Relaxed surfaces of GeSn3 (I-42d)

Miller indices refer to the conventional cell with roughly a = 6.3 Å, c = 12.7 Å. A slab's termination, or an adsorbate's site, needn't be the most stable one. Unless it was free, the lattice is the bulk crystal's, which may come from another functional.

A (001) slab (4 Ge and 12 Sn atoms), relaxed in RPBE with the first 10 atoms held:
16
Lattice="6.514 0 0 0 6.514 0 0 0 25.6189" pbc="T T F"
Sn 1.08 1.321 5.637
Sn 5.702 5.664 6.606
Sn 3.098 0.099 7.448
Ge 0.035 3.2 7.474
Sn 4.886 1.772 9.13
Sn 1.629 4.742 9.13
Sn 0 0 10.75
Ge 3.257 3.257 10.75
Sn 1.772 1.629 12.369
Sn 4.742 4.886 12.369
Sn 6.45 3.245 14.022
Ge 3.269 6.462 14.004
Sn 4.821 1.492 15.677
Sn 1.432 5.258 15.678
Sn 2.17 2.544 16.591
Ge 0.31 0.587 17.44

A (001) slab (4 Ge and 12 Sn atoms), relaxed in RPBE with the first 10 atoms held:
16
Lattice="6.514 0 0 0 6.514 0 0 0 25.6189" pbc="T T F"
Ge 0.31 0.63 5.694
Sn 2.189 2.59 6.534
Sn 1.44 5.3 7.449
Sn 4.836 1.542 7.473
Ge 3.257 0 9.13
Sn 0 3.257 9.13
Sn 1.772 1.629 10.75
Sn 4.742 4.886 10.75
Sn 0 0 12.369
Ge 3.257 3.257 12.369
Sn 4.882 1.813 14.012
Sn 1.68 4.748 13.998
Ge 0.064 3.223 15.648
Sn 3.12 0.118 15.69
Sn 5.732 5.688 16.513
Sn 1.092 1.34 17.488

A (001) slab with H added as an adsorbate (4 Ge, 1 H and 12 Sn atoms), relaxed in RPBE with the first 10 atoms held:
17
Lattice="6.514 0 0 0 6.514 0 0 0 25.6189" pbc="T T F"
Sn 1.08 1.321 5.637
Sn 5.702 5.664 6.606
Sn 3.098 0.099 7.448
Ge 0.035 3.2 7.474
Sn 4.886 1.772 9.13
Sn 1.629 4.742 9.13
Sn 0 0 10.75
Ge 3.257 3.257 10.75
Sn 1.772 1.629 12.369
Sn 4.742 4.886 12.369
Sn 6.477 3.273 13.999
Ge 3.3 6.487 13.996
Sn 1.633 5.041 15.621
Sn 4.787 1.58 15.666
Ge 0.532 0.656 16.92
Sn 2.501 2.673 17.227
H 0.185 0.202 18.386

A (001) slab with H added as an adsorbate (4 Ge, 1 H and 12 Sn atoms), relaxed in RPBE with the first 10 atoms held:
17
Lattice="6.514 0 0 0 6.514 0 0 0 25.6189" pbc="T T F"
Ge 0.31 0.63 5.694
Sn 2.189 2.59 6.534
Sn 1.44 5.3 7.449
Sn 4.836 1.542 7.473
Ge 3.257 0 9.13
Sn 0 3.257 9.13
Sn 1.772 1.629 10.75
Sn 4.742 4.886 10.75
Sn 0 0 12.369
Ge 3.257 3.257 12.369
Sn 4.86 1.797 13.99
Sn 1.663 4.733 13.996
Ge 6.492 3.285 15.605
Sn 3.325 6.46 15.655
Sn 1.002 1.117 16.947
Sn 5.547 5.35 17.202
H 1.405 1.638 18.575

A (001) slab with N added as an adsorbate (4 Ge, 1 N and 12 Sn atoms), relaxed in RPBE with the first 10 atoms held:
17
Lattice="6.514 0 0 0 6.514 0 0 0 25.6189" pbc="T T F"
Sn 1.08 1.321 5.637
Sn 5.702 5.664 6.606
Sn 3.098 0.099 7.448
Ge 0.035 3.2 7.474
Sn 4.886 1.772 9.13
Sn 1.629 4.742 9.13
Sn 0 0 10.75
Ge 3.257 3.257 10.75
Sn 1.772 1.629 12.369
Sn 4.742 4.886 12.369
Sn 6.488 3.239 14.01
Ge 3.23 6.48 14.008
Sn 4.583 1.719 15.611
Sn 1.85 4.744 15.638
Ge 0.412 0.481 16.592
N 1.399 1.551 17.535
Sn 2.89 2.897 17.94

A (001) slab with N added as an adsorbate (4 Ge, 1 N and 12 Sn atoms), relaxed in RPBE with the first 10 atoms held:
17
Lattice="6.514 0 0 0 6.514 0 0 0 25.6189" pbc="T T F"
Sn 1.08 1.321 5.637
Sn 5.702 5.664 6.606
Sn 3.098 0.099 7.448
Ge 0.035 3.2 7.474
Sn 4.886 1.772 9.13
Sn 1.629 4.742 9.13
Sn 0 0 10.75
Ge 3.257 3.257 10.75
Sn 1.772 1.629 12.369
Sn 4.742 4.886 12.369
Sn 0.181 3.465 14.008
Ge 3.221 6.471 14.015
N 3.979 1.289 15.067
Sn 1.77 5.045 15.813
Sn 5.784 1.717 16.127
Sn 2.888 2.252 16.683
Ge 1.044 0.366 17.748

A (001) slab (4 Ge and 12 Sn atoms), relaxed in RPBE with the first 10 atoms held:
16
Lattice="6.514 0 0 0 6.514 0 0 0 25.6189" pbc="T T F"
Sn 1.08 1.321 5.637
Sn 5.702 5.664 6.606
Sn 3.098 0.099 7.448
Ge 0.035 3.2 7.474
Sn 4.886 1.772 9.13
Sn 1.629 4.742 9.13
Sn 0 0 10.75
Ge 3.257 3.257 10.75
Sn 1.772 1.629 12.369
Sn 4.742 4.886 12.369
Ge 3.315 0.022 13.973
Sn 0.054 3.33 14.057
Sn 1.574 5.259 15.634
Sn 4.509 1.804 15.684
Ge 0.505 1.176 16.419
Sn 2.403 3 17.469
